Relaxed structures from a DFT study of interstitial H near the interface of amorphous HfO2 on amorphous InGa3Zn2O8

They can include metastable forms and reference structures, such as a clean host or a free molecule. Learned potentials proposed many of the starting structures, and made any amorphous part.

A periodic cell (Ga30HHf40In10O160Zn20, charge -1), relaxed in HSE06:
261
Lattice="11 0 0 0 11 0 0 0 25.96" pbc="T T T"
Ga 0.837 4.846 0.165
O 0.789 1.408 0.425
Ga 1.811 9.397 0.564
O 4.501 5.727 0.697
O 4.293 10.995 0.676
O 10.306 5.929 0.921
O 0.389 8.235 0.878
O 3.453 8.453 0.865
Zn 4.774 1.917 1.01
H 10.338 0.037 1.055
In 9.781 2.382 1.186
O 7.608 9.947 1.242
O 1.808 5.528 1.631
Zn 7.242 0.858 1.654
O 7.16 5.857 1.714
Zn 6.977 7.954 1.771
In 9.645 9.735 1.872
O 1.552 10.436 2.041
O 6.229 2.703 2.096
Zn 5.69 4.577 2.119
Ga 4.472 9.814 2.131
Ga 1.518 1.295 2.174
Ga 0.552 6.843 2.247
O 3.227 2.067 2.259
O 0.592 2.97 2.432
In 3.478 6.734 2.4
O 8.892 7.799 2.384
Ga 8.901 5.778 2.543
O 9.121 3.929 2.588
Zn 2.554 3.851 2.737
O 8.849 1.313 2.841
O 5.18 8.062 2.84
O 5.814 0.098 2.93
O 1.814 7.901 3.087
O 4.183 4.909 3.365
Zn 7.711 2.892 3.493
O 10.629 5.935 3.55
O 3.565 10.143 3.731
Zn 4.175 1.07 3.791
Ga 10.978 4.112 3.798
Ga 1.726 9.702 3.768
O 10.058 9.737 3.982
O 1.126 0.725 4.143
O 8.231 6.106 4.345
Ga 6.724 10.649 4.439
O 1.771 4.3 4.546
In 9.994 0.814 4.618
In 8.935 8.049 4.571
Ga 5.33 7.838 4.707
O 6.947 8.873 4.736
O 3.434 6.828 4.903
O 6.701 3.569 4.975
O 10.211 2.997 5.074
O 3.653 2.207 5.21
Ga 3.381 4.962 5.154
O 8.028 0.593 5.34
Ga 7.241 5.191 5.531
O 1.517 9.199 5.561
O 5.561 0.307 5.748
O 5.904 6.424 5.706
In 1.902 1.434 5.973
Zn 5.202 2.918 6.078
Ga 2.669 7.933 6.119
O 4.474 8.616 6.358
O 9.64 8.024 6.528
O 10.866 0.433 6.669
Zn 10.974 9.42 6.724
Ga 10.518 3.528 6.795
O 4.121 4.516 6.816
Ga 7.105 0.655 6.969
Ga 4.592 10.343 6.951
O 10.59 5.299 7.189
O 2.954 0.059 7.33
O 1.181 2.865 7.275
O 7.972 5.184 7.258
Zn 5.657 7.236 7.387
O 6.37 2.262 7.538
Ga 9.158 6.611 7.598
O 2.031 7.417 7.744
O 9.345 2.546 7.827
O 8.413 10.776 8.004
O 5.971 10.464 8.18
Ga 9.92 0.818 8.253
Zn 0.925 5.897 8.331
O 7.39 7.605 8.274
In 7.719 3.581 8.647
Ga 4.223 4.67 8.717
O 0.45 9.76 8.694
O 4.549 6.654 8.881
Ga 7.518 9.368 8.873
Ga 2.202 10.359 8.866
Zn 1.762 2.674 9.018
Zn 5.426 1.65 9.154
O 3.773 2.89 9.169
O 10.199 6.874 9.249
Ga 2.873 7.4 9.439
O 6.025 4.619 9.505
O 3.512 9.207 9.509
O 2.379 5.46 9.61
O 1.942 0.791 9.952
Ga 10.758 8.665 10.027
O 9.908 1.005 10.13
O 7.148 2.059 10.101
In 6.333 6.626 10.136
O 8.98 9.254 10.195
O 6.401 8.911 10.414
O 8.85 4.159 10.496
O 4.788 0.652 10.638
O 1.398 7.84 10.618
Ga 9.531 5.869 10.711
Ga 4.812 9.853 10.742
O 1.128 3.144 10.767
Ga 8.273 0.93 11.02
Zn 0.502 0.429 11.152
In 3.316 1.989 11.183
O 8.099 6.843 11.19
Ga 1.849 4.806 11.4
Zn 7.252 3.481 11.57
O 3.533 4.004 11.706
O 10.981 5.327 11.688
Ga 7.926 8.801 11.686
O 5.107 6.673 11.831
O 0.137 9.598 11.873
In 10.276 3.116 12.003
O 7.635 10.679 12.204
O 4.496 9.342 12.428
O 8.349 2.079 12.518
Ga 4.73 5.064 12.506
Ga 1.151 8.029 12.504
O 0.024 1.295 12.844
O 2.114 6.32 12.826
O 2.858 0.953 12.915
O 6.206 4.099 12.97
Zn 5.691 8.011 13.203
O 1.3 3.733 13.338
O 10.589 7.4 13.392
O 7.585 8.242 13.37
Zn 10.404 10.407 13.47
Zn 3.432 10.212 13.665
O 9.717 4.173 13.788
Hf 0.245 5.509 13.856
Hf 7.419 0.79 14.087
Hf 1.607 1.968 14.089
O 2.108 8.608 14.071
O 4.293 5.25 14.348
Zn 8.928 7.471 14.527
O 5.742 2.005 14.704
Hf 3.166 6.913 14.716
O 8.927 10.666 14.716
Hf 5.695 3.993 15.038
O 4.909 7.926 14.967
O 0.507 10.727 15.074
O 8.495 2.113 15.331
O 6.112 10.598 15.268
O 1.646 5.67 15.358
O 3.075 2.47 15.488
O 3.272 10.593 15.544
O 7.292 5.032 15.569
O 10.057 5.932 15.59
O 0.465 2.126 15.757
Hf 9.103 4.08 15.78
Hf 9.956 0.823 16.1
Hf 4.606 0.973 16.114
O 7.949 7.885 16.142
Hf 1.555 9.427 16.176
Hf 6.154 8.841 16.43
O 2.702 7.662 16.602
O 10.98 8.077 16.709
O 5.39 3.912 17.021
O 10.935 4.078 17.018
Hf 1.831 2.958 17.15
Hf 0.653 6.165 17.069
O 5.474 7.159 17.541
O 10.091 10.359 17.499
O 5.94 1.183 17.609
O 8.424 4.245 17.686
Hf 9.118 8.47 17.742
Hf 6.829 5.589 17.796
O 3.484 1.84 17.877
O 9.523 1.804 17.874
O 4.927 9.683 17.911
O 7.468 9.664 17.899
O 2.13 10.072 17.906
O 2.149 4.802 17.992
Hf 3.671 8.053 18.441
O 1.04 1.754 18.553
O 8.223 6.814 18.657
Hf 5.263 2.812 18.805
Hf 10.042 3.616 18.883
O 10.734 5.727 18.888
O 1.642 7.484 18.976
Hf 6.386 10.913 19.209
Hf 10.058 0.396 19.252
Hf 2.649 0.481 19.328
O 6.046 4.736 19.398
O 10.119 8.398 19.533
O 3.81 6.411 19.647
O 6.898 2.066 19.794
Hf 1.757 5.592 19.91
O 4.606 0.911 19.977
O 3.25 9.396 20.079
O 8.342 10.774 20.094
O 8.824 4.487 20.222
O 0.754 10.749 20.172
O 0.7 3.872 20.305
O 4.16 3.413 20.413
Hf 9.439 6.46 20.43
O 9.848 2.055 20.452
Hf 0.951 8.734 20.497
O 6.113 9.724 20.908
O 2.329 1.589 21.135
Hf 4.713 5.294 21.167
O 0.393 6.762 21.248
Hf 7.599 3.227 21.289
O 8.032 7.643 21.291
Hf 0.525 2.282 21.553
O 2.635 5.556 21.722
Hf 8.059 9.594 21.779
O 6.615 4.878 21.944
Hf 4.35 9.028 21.87
O 10.233 9.421 21.916
Hf 4.192 1.991 21.998
O 5.257 7.151 21.986
O 2.281 8.397 22.108
O 9.116 5.666 22.419
O 6.209 2.133 22.488
O 4.209 10.95 22.518
O 8.69 2.799 22.931
O 4.224 3.955 22.873
Hf 7.216 6.629 22.922
O 0.441 3.468 23.13
Hf 1.621 6.735 23.059
O 0.372 0.922 23.25
O 7.128 8.66 23.422
O 8.592 10.763 23.414
Hf 10.595 10.118 23.704
Hf 9.612 4.383 23.889
O 3.151 1.71 23.992
O 0.401 8.212 23.975
O 4.26 8.926 24.004
Hf 7.108 2.172 24.403
O 5.774 5.934 24.434
O 3.097 6.342 24.366
O 0.298 5.77 24.47
Hf 3.912 10.864 24.567
O 6.065 0.3 24.682
Hf 1.268 2.18 24.664
O 8.507 6.496 24.674
Hf 4.144 4.456 24.765
O 7.951 3.946 24.995
O 1.935 10.313 24.958
Hf 7.438 9.868 25.094
Hf 4.595 7.438 25.329
O 9.434 9.25 25.256
O 5.391 2.965 25.36
O 2.309 3.842 25.432
Hf 10.197 7.353 25.351
O 10.626 3.491 25.562
Zn 7.185 5.498 25.81
O 8.238 1.366 25.916
O 6.295 8.288 25.901

A periodic cell (Ga30HHf40In10O160Zn20, net moment 1 μB), relaxed in HSE06:
261
Lattice="11 0 0 0 11 0 0 0 25.96" pbc="T T T"
Ga 0.846 4.817 0.221
O 0.982 1.244 0.252
Ga 1.833 9.217 0.65
O 4.509 5.739 0.723
O 0.598 7.896 0.738
O 4.326 10.987 0.653
O 10.248 5.769 0.936
O 3.504 8.428 0.927
Zn 4.758 1.895 1.014
In 9.498 2.58 1.055
O 7.67 9.931 1.338
Zn 7.258 0.821 1.738
O 1.824 5.462 1.699
O 7.17 5.873 1.721
Zn 7.072 7.956 1.802
In 9.734 9.843 1.851
O 0.953 10.343 1.898
O 6.239 2.618 2.122
Zn 5.718 4.579 2.14
Ga 4.503 9.782 2.104
Ga 1.385 1.298 2.182
O 3.139 2.03 2.196
O 0.49 2.969 2.289
Ga 0.49 6.733 2.268
O 9.074 7.773 2.334
O 9.327 0.916 2.412
In 3.464 6.761 2.49
O 8.839 3.761 2.621
Ga 8.868 5.641 2.582
Zn 2.657 3.843 2.695
O 5.213 8.088 2.885
O 5.738 0.057 3.004
O 1.688 7.887 3.069
O 4.228 4.917 3.385
O 3.273 10.189 3.409
O 10.587 5.758 3.551
Zn 4.011 1 3.735
Zn 7.518 2.821 3.685
Ga 1.453 9.668 3.731
Ga 0.138 4.014 3.829
O 10.263 9.681 3.971
O 1.147 0.754 4.058
O 8.16 6.104 4.317
In 10.056 0.818 4.5
O 1.874 4.203 4.513
In 9.051 7.99 4.514
Ga 6.729 10.671 4.485
Ga 5.467 7.914 4.727
O 7.105 8.911 4.681
O 7.987 1.018 4.921
O 3.366 6.867 4.874
O 10.234 2.957 5.026
O 6.538 3.614 5.085
Ga 3.401 5.037 5.172
O 3.66 1.95 5.302
Ga 7.183 5.222 5.561
O 1.576 9.296 5.569
O 5.845 6.453 5.719
O 5.859 0.244 5.989
In 1.869 1.26 6.042
Ga 2.725 8.021 6.124
Zn 5.033 2.923 6.189
O 4.54 8.704 6.305
O 9.721 7.925 6.466
O 10.79 0.348 6.554
Zn 0.005 9.343 6.715
Ga 7.432 1.126 6.777
Ga 10.424 3.423 6.796
O 4.017 4.534 6.847
Ga 4.711 10.384 7.11
O 1.027 2.673 7.324
O 7.914 5.208 7.275
O 10.514 5.171 7.275
O 2.997 0.001 7.393
Zn 5.626 7.248 7.424
O 6.297 2.342 7.577
O 9.066 2.347 7.571
Ga 9.102 6.629 7.618
O 2.018 7.456 7.72
O 8.292 10.784 7.791
Ga 9.9 0.67 8.208
O 7.377 7.666 8.226
Zn 0.902 5.912 8.271
O 5.754 10.404 8.605
In 7.664 3.63 8.684
O 0.384 9.839 8.678
Ga 4.178 4.68 8.782
Ga 7.425 9.432 8.85
O 4.519 6.671 8.896
Ga 2.183 10.356 8.919
Zn 1.747 2.671 9.034
Zn 5.459 1.535 9.18
O 3.747 2.883 9.163
O 10.177 6.912 9.214
Ga 2.826 7.408 9.454
O 5.985 4.649 9.581
O 2.345 5.479 9.6
O 3.436 9.192 9.602
O 1.942 0.796 9.994
O 9.886 1.023 10.049
Ga 10.699 8.707 10.014
O 7.158 2.072 10.095
O 8.924 9.344 10.129
In 6.304 6.657 10.19
O 8.844 4.174 10.46
O 6.403 8.845 10.484
O 1.315 7.852 10.606
Ga 9.534 5.884 10.677
Ga 4.846 9.896 10.686
O 4.83 0.714 10.786
O 1.087 3.168 10.773
Ga 8.282 0.948 11.011
Zn 0.464 0.475 11.15
In 3.32 2.013 11.198
O 8.126 6.874 11.175
Ga 1.817 4.829 11.397
Zn 7.22 3.488 11.569
O 3.505 4.037 11.697
O 10.957 5.355 11.695
Ga 7.929 8.821 11.673
O 5.081 6.685 11.879
O 0.074 9.628 11.855
In 10.26 3.153 12.02
O 7.67 10.702 12.211
O 4.501 9.389 12.402
O 8.349 2.108 12.508
Ga 4.71 5.068 12.519
Ga 1.121 8.067 12.492
O 2.087 6.355 12.821
O 2.84 0.997 12.944
O 0.006 1.32 12.859
O 6.186 4.099 12.99
Zn 5.676 8.073 13.192
O 1.279 3.771 13.35
O 10.58 7.444 13.419
O 7.577 8.269 13.365
Zn 10.366 10.427 13.467
Zn 3.434 10.249 13.634
O 9.696 4.212 13.796
Hf 0.228 5.552 13.858
Hf 7.41 0.812 14.08
Hf 1.596 2.01 14.095
O 2.099 8.64 14.062
O 4.262 5.254 14.363
Zn 8.91 7.513 14.517
O 5.736 2.019 14.724
Hf 3.159 6.939 14.696
O 8.895 10.682 14.733
Hf 5.667 4.007 15.048
O 4.904 7.946 14.975
O 0.457 10.705 15.087
O 8.499 2.138 15.328
O 6.103 10.616 15.287
O 1.635 5.705 15.353
O 3.076 2.505 15.508
O 3.261 10.617 15.537
O 7.263 5.053 15.588
O 10.046 5.958 15.608
O 0.486 2.098 15.793
Hf 9.078 4.114 15.769
Hf 9.938 0.83 16.103
Hf 4.6 0.984 16.116
O 7.938 7.902 16.148
Hf 1.561 9.443 16.154
Hf 6.145 8.853 16.427
O 2.699 7.673 16.601
O 10.98 8.097 16.728
O 5.39 3.926 17.048
O 10.928 4.083 17.012
Hf 0.647 6.185 17.06
Hf 1.828 2.968 17.164
O 10.052 10.371 17.516
O 5.929 1.182 17.634
O 5.462 7.167 17.554
O 8.413 4.256 17.693
Hf 9.111 8.475 17.742
Hf 6.813 5.599 17.804
O 3.476 1.846 17.896
O 9.512 1.81 17.889
O 4.916 9.687 17.94
O 7.453 9.661 17.926
O 2.123 10.079 17.91
O 2.145 4.818 18
Hf 3.666 8.059 18.432
O 1.03 1.778 18.602
O 8.22 6.82 18.669
Hf 5.263 2.817 18.809
Hf 10.022 3.628 18.86
O 10.732 5.739 18.89
O 1.642 7.495 18.989
Hf 6.373 10.902 19.224
Hf 10.034 0.397 19.258
Hf 2.642 0.479 19.32
O 6.048 4.747 19.428
O 10.117 8.411 19.545
O 3.813 6.432 19.679
O 6.888 2.077 19.817
Hf 1.757 5.609 19.908
O 4.601 0.908 20.001
O 3.23 9.389 20.103
O 8.328 10.78 20.125
O 8.822 4.498 20.229
O 0.744 10.774 20.186
O 0.695 3.886 20.296
O 4.165 3.42 20.429
Hf 9.447 6.469 20.419
O 9.803 2.066 20.469
Hf 0.948 8.748 20.502
O 6.118 9.718 20.96
O 2.342 1.593 21.141
Hf 4.716 5.299 21.174
Hf 7.605 3.243 21.285
O 0.396 6.774 21.256
O 8.04 7.654 21.305
Hf 0.529 2.28 21.468
O 2.628 5.562 21.74
Hf 8.079 9.591 21.802
Hf 4.337 9.017 21.87
O 10.242 9.464 21.912
Hf 4.208 1.974 21.976
O 6.613 4.875 21.979
O 5.283 7.154 22.03
O 2.255 8.418 22.162
O 9.121 5.656 22.429
O 6.213 2.113 22.505
O 4.188 10.93 22.518
O 4.224 3.949 22.892
Hf 7.237 6.636 22.922
O 8.624 2.857 23.004
O 0.42 3.501 23.056
Hf 1.617 6.735 23.071
O 0.437 0.923 23.246
O 7.27 8.644 23.519
O 8.663 10.734 23.484
Hf 10.627 10.131 23.707
Hf 9.614 4.409 23.926
O 0.262 8.164 23.932
O 3.175 1.694 23.998
O 4.275 8.915 24.029
Hf 7.074 2.163 24.408
O 3.133 6.369 24.37
Hf 1.316 2.324 24.509
O 0.304 5.747 24.52
O 5.826 5.922 24.477
O 6.059 0.273 24.634
Hf 3.948 10.841 24.562
O 8.525 6.371 24.692
Hf 4.169 4.494 24.767
O 1.922 10.228 25.078
Hf 7.501 9.945 25.163
O 8.12 3.792 25.276
O 5.42 2.988 25.383
O 2.338 3.878 25.428
Hf 10.172 7.33 25.392
Hf 4.657 7.432 25.366
O 10.724 3.38 25.532
O 9.597 9.375 25.515
Zn 7.208 5.409 25.837
H 1.342 0.361 25.865
O 8.164 1.175 25.86
O 6.321 8.355 25.948
